Relaxed structures: P3121 GaPO4(0001) on I-42d SiO2(101)

2 cells of GaPO4(0001) on 2 of SiO2(101), with [1-210] along [010]; the film is strained by +4.7% and +0.9% in the plane and −1.4% along its normal. The learned potential PET-MAD placed the film on the substrate, for up to three pairs of terminations. DFT then relaxed up to 6 Å on each side of the interface, with the rest of the substrate held and the rest of the film rigid, and the same atoms of each slab alone.

The interface (12 Ga, 88 O, 12 P and 20 Si atoms), relaxed in r2SCAN+rVV10:
132
Lattice="4.8856 0 0 0 8.7825 0 0 0 56" pbc="T T F"
O 2.975 2.514 7.212
Si 2.403 2.222 8.604
O 1.163 1.141 8.781
O 3.547 5.538 8.813
Si 4.617 6.591 9.267
O 4.251 8.094 9.302
O 1.742 3.575 9.389
O 1.177 6.148 9.639
Si 4.835 0.843 9.76
O 3.536 1.757 9.75
Si 2.328 4.968 9.779
O 0.502 0.658 11.272
O 2.955 5.136 11.258
Si 0 0.629 12.806
Si 2.443 5.02 12.806
O 1.221 3.969 12.875
O 3.664 8.36 12.875
O 4.359 2.066 13.313
O 1.916 6.458 13.313
O 1.221 0.164 13.751
Si 0 3.504 13.82
O 3.664 4.555 13.751
Si 2.443 7.895 13.82
O 0.527 3.425 15.343
O 2.97 7.816 15.343
O 3.664 2.295 16.935
Si 0 3.347 16.865
O 1.221 6.687 16.935
Si 2.443 7.738 16.865
O 1.916 0.393 17.373
O 4.359 4.784 17.373
O 1.221 2.882 17.811
O 3.664 7.273 17.811
Si 2.443 1.831 17.88
Si 0 6.222 17.88
O 2.97 1.752 19.403
O 0.527 6.143 19.403
Si 2.443 1.673 20.925
Si 0 6.065 20.925
O 1.221 0.622 20.995
O 3.664 5.013 20.995
O 1.916 3.111 21.433
O 4.359 7.502 21.433
Si 4.879 0.147 21.948
O 3.67 1.215 21.87
Si 2.448 4.56 21.939
O 1.22 5.599 21.869
O 3.057 4.625 23.445
O 0.431 8.713 23.48
O 0.968 4.015 24.748
Si 2.423 4.707 24.926
Si 0.178 0.217 25.05
O 4.477 1.716 25.127
O 2.176 6.194 25.506
O 1.62 0.035 25.749
Si 0.02 3.146 25.735
O 4.064 7.942 25.76
O 3.473 3.953 25.954
Si 2.558 7.601 26.206
O 0.927 2.859 27.004
O 2.297 7.47 27.834
Ga 2.125 3.351 28.181
O 4.702 0.611 28.398
O 1.88 5.123 28.435
O 3.803 3.023 28.745
P 2.401 6.436 28.99
P 4.593 1.782 29.267
O 3.873 6.416 29.379
O 1.179 2.432 29.646
O 1.578 6.808 30.227
O 3.982 1.504 30.666
Ga 4.799 6.46 30.943
Ga 2.287 1.95 31.108
O 1.571 0.427 31.712
O 4.119 4.923 31.721
O 2.271 3.317 32.295
O 4.667 7.61 32.362
P 3.18 4.436 32.833
P 0.668 8.767 32.859
O 4.633 1.133 33.303
O 2.191 5.524 33.303
O 4.026 3.945 34.02
O 1.583 8.336 34.02
Ga 4.661 2.362 34.66
Ga 2.218 6.753 34.66
O 1.472 2.576 35.285
O 3.914 6.967 35.285
O 3.686 1.795 36.102
O 1.244 6.186 36.102
P 2.22 2.006 36.498
P 4.663 6.397 36.498
O 1.681 0.636 36.922
O 4.124 5.027 36.922
O 2.07 3.008 37.65
O 4.513 7.399 37.65
Ga 3.102 4.37 38.296
Ga 0.659 8.761 38.296
O 4.524 1.335 38.96
O 2.082 5.726 38.96
O 4.134 3.727 39.665
O 1.691 8.118 39.665
P 4.674 2.355 40.096
P 2.232 6.747 40.096
O 1.266 2.517 40.471
O 3.708 6.908 40.471
O 3.928 1.836 41.329
O 1.485 6.227 41.329
Ga 2.22 1.984 41.936
Ga 4.663 6.375 41.936
O 1.531 0.415 42.556
O 3.974 4.806 42.556
O 2.228 3.182 43.317
O 4.671 7.573 43.317
P 3.105 4.367 43.741
P 0.662 8.758 43.741
O 4.655 1.122 44.242
O 2.222 5.522 44.216
O 4.029 3.925 44.882
O 1.583 8.311 44.885
Ga 4.615 2.39 45.596
Ga 2.197 6.734 45.591
O 1.379 2.636 46.321
O 3.881 7.183 46.262
O 3.51 1.388 46.852
O 1.163 6.123 46.935
P 4.576 6.137 47.393
O 1.293 0.447 47.53
P 2.001 1.843 47.501
O 3.894 4.854 47.492
Ga 4.437 8.68 47.519
O 4.451 7.185 48.569
O 2.224 2.489 48.779

The strained slab of P3121 GaPO4(0001) alone (12 Ga, 48 O and 12 P atoms), relaxed in r2SCAN+rVV10:
72
Lattice="4.8856 0 0 0 8.7825 0 0 0 34.56" pbc="T T F"
O 4.674 1.923 6.782
O 2.04 5.964 7.007
P 4.493 2.54 8.079
O 3.788 3.94 8.098
Ga 2.045 4.469 8.053
O 1.49 8.287 8.121
P 2.179 7.003 8.19
O 3.657 7.021 8.626
O 1.125 2.973 8.706
O 3.884 1.73 9.257
O 1.494 5.952 9.324
Ga 2.235 1.986 9.977
Ga 4.699 6.436 9.975
O 1.606 0.492 10.723
O 4.059 4.894 10.719
O 2.276 3.254 11.313
O 4.72 7.63 11.351
P 3.146 4.406 11.844
P 0.693 0.009 11.853
O 4.631 1.131 12.303
O 2.188 5.523 12.303
O 4.023 3.944 13.02
O 1.58 8.335 13.02
Ga 4.658 2.36 13.659
Ga 2.215 6.751 13.659
O 1.469 2.574 14.284
O 3.911 6.965 14.284
O 3.684 1.794 15.102
O 1.241 6.185 15.102
P 2.217 2.004 15.498
P 4.66 6.396 15.498
O 1.678 0.635 15.922
O 4.121 5.026 15.922
O 2.067 3.007 16.65
O 4.51 7.398 16.65
Ga 3.099 4.368 17.296
Ga 0.656 8.76 17.296
O 4.522 1.334 17.96
O 2.079 5.725 17.96
O 4.131 3.725 18.665
O 1.688 8.116 18.665
P 4.672 2.354 19.096
P 2.229 6.745 19.096
O 1.263 2.515 19.471
O 3.706 6.907 19.471
O 3.925 1.835 20.329
O 1.482 6.226 20.329
Ga 2.217 1.983 20.935
Ga 4.66 6.374 20.935
O 1.529 0.414 21.556
O 3.971 4.805 21.556
O 2.225 3.18 22.317
O 4.668 7.572 22.317
P 3.102 4.365 22.741
P 0.659 8.757 22.741
O 4.652 1.121 23.242
O 2.219 5.521 23.216
O 4.026 3.923 23.881
O 1.58 8.31 23.885
Ga 4.612 2.388 24.596
Ga 2.194 6.732 24.591
O 1.376 2.635 25.321
O 3.879 7.181 25.261
O 3.507 1.386 25.852
O 1.16 6.122 25.935
P 4.573 6.136 26.393
O 1.29 0.445 26.53
P 1.998 1.841 26.5
O 3.891 4.852 26.492
Ga 4.434 8.679 26.519
O 4.448 7.183 27.569
O 2.221 2.488 27.778

The interface (12 Ga, 88 O, 12 P and 20 Si atoms), relaxed in r2SCAN+rVV10:
132
Lattice="4.8856 0 0 0 8.7825 0 0 0 56" pbc="T T F"
O 3.47 1.858 6.73
O 1.534 0.347 8.043
Si 2.911 1.29 8.025
O 3.865 0.23 8.922
Si 0.498 8.667 9.114
O 2.578 2.36 9.286
O 0.556 7.126 9.627
O 0.921 0.889 10.721
Si 2.224 2.092 10.793
O 3.499 5.453 10.803
Si 4.723 6.504 10.956
O 1.781 3.452 11.525
O 3.388 1.499 11.745
O 4.134 7.805 11.738
Si 2.342 4.955 11.844
O 1.038 5.882 11.815
Si 4.638 0.527 11.929
O 0.527 0.708 13.324
O 2.97 5.099 13.324
Si 0 0.629 14.847
Si 2.443 5.02 14.847
O 1.221 3.969 14.916
O 3.664 8.36 14.916
O 4.359 2.066 15.354
O 1.916 6.458 15.354
O 1.221 0.164 15.792
O 3.664 4.555 15.792
Si 0 3.504 15.862
Si 2.443 7.895 15.862
O 0.527 3.425 17.384
O 2.97 7.816 17.384
Si 0 3.347 18.907
Si 2.443 7.738 18.907
O 3.664 2.295 18.976
O 1.221 6.687 18.976
O 1.916 0.393 19.414
O 4.359 4.784 19.414
Si 2.443 1.831 19.921
O 1.221 2.882 19.852
Si 0 6.222 19.921
O 3.664 7.273 19.852
O 2.97 1.752 21.444
O 0.527 6.143 21.444
Si 2.424 1.753 22.962
O 0.873 1.297 23.056
Si 0.647 6.126 23.051
O 2.157 5.814 23.532
O 2.625 3.222 23.571
O 0.217 7.561 23.615
O 4.602 4.955 23.65
O 3.292 0.663 23.767
Si 4.851 0.312 23.982
Si 3.101 4.651 24.135
O 0.28 0.541 25.539
O 3.105 4.594 25.766
O 1.168 2.946 26.121
Si 0.289 1.685 26.667
Si 2.559 3.462 26.773
O 3.635 2.223 26.953
O 1.026 1.17 27.97
O 2.233 4.054 28.268
O 3.954 8.361 28.278
Ga 2.554 0.676 28.684
O 4.459 6.207 29.576
P 2.037 3.465 29.718
P 4.051 7.607 29.662
O 2.796 2.132 29.775
O 0.548 3.344 30.011
O 2.494 7.956 30.032
O 2.686 4.379 30.745
O 4.806 8.498 30.709
Ga 4.346 3.935 31.381
Ga 1.515 8.31 31.57
O 4.884 5.437 32.218
O 2.313 1.004 32.258
O 4.163 2.639 32.696
O 1.786 7.068 32.845
P 3.309 1.517 33.303
P 0.903 5.915 33.343
O 4.301 0.417 33.785
O 1.858 4.808 33.785
O 2.466 1.995 34.502
O 0.023 6.387 34.502
Ga 1.83 3.579 35.141
Ga 4.273 7.97 35.141
O 0.134 3.365 35.766
O 2.577 7.756 35.766
O 2.805 4.146 36.584
O 0.362 8.537 36.584
P 4.272 3.935 36.98
P 1.829 8.326 36.98
O 2.368 0.913 37.403
O 4.81 5.305 37.403
O 4.422 2.933 38.132
O 1.979 7.324 38.132
Ga 3.389 1.571 38.778
Ga 0.947 5.962 38.778
O 4.41 0.215 39.442
O 1.967 4.606 39.442
O 2.357 2.214 40.147
O 4.8 6.605 40.147
P 1.817 3.585 40.577
P 4.26 7.977 40.577
O 0.34 3.424 40.953
O 2.783 7.815 40.953
O 2.564 4.105 41.811
O 0.121 8.496 41.811
Ga 4.272 3.956 42.417
Ga 1.829 8.348 42.417
O 2.517 1.134 43.037
O 0.074 5.526 43.037
O 4.263 2.759 43.799
O 1.82 7.15 43.799
P 3.387 1.574 44.222
P 0.944 5.965 44.222
O 4.27 0.419 44.698
O 1.836 4.819 44.723
O 2.463 2.016 45.363
O 0.023 6.412 45.367
Ga 1.877 3.551 46.077
Ga 4.294 7.989 46.072
O 2.61 7.54 46.743
O 0.227 3.305 46.802
O 2.982 4.553 47.333
O 0.443 8.6 47.416
P 1.915 8.586 47.875
O 2.598 1.087 47.974
P 4.49 4.098 47.982
O 0.313 5.494 48.011
Ga 2.054 6.043 48
O 2.041 7.539 49.051
O 4.267 3.451 49.26
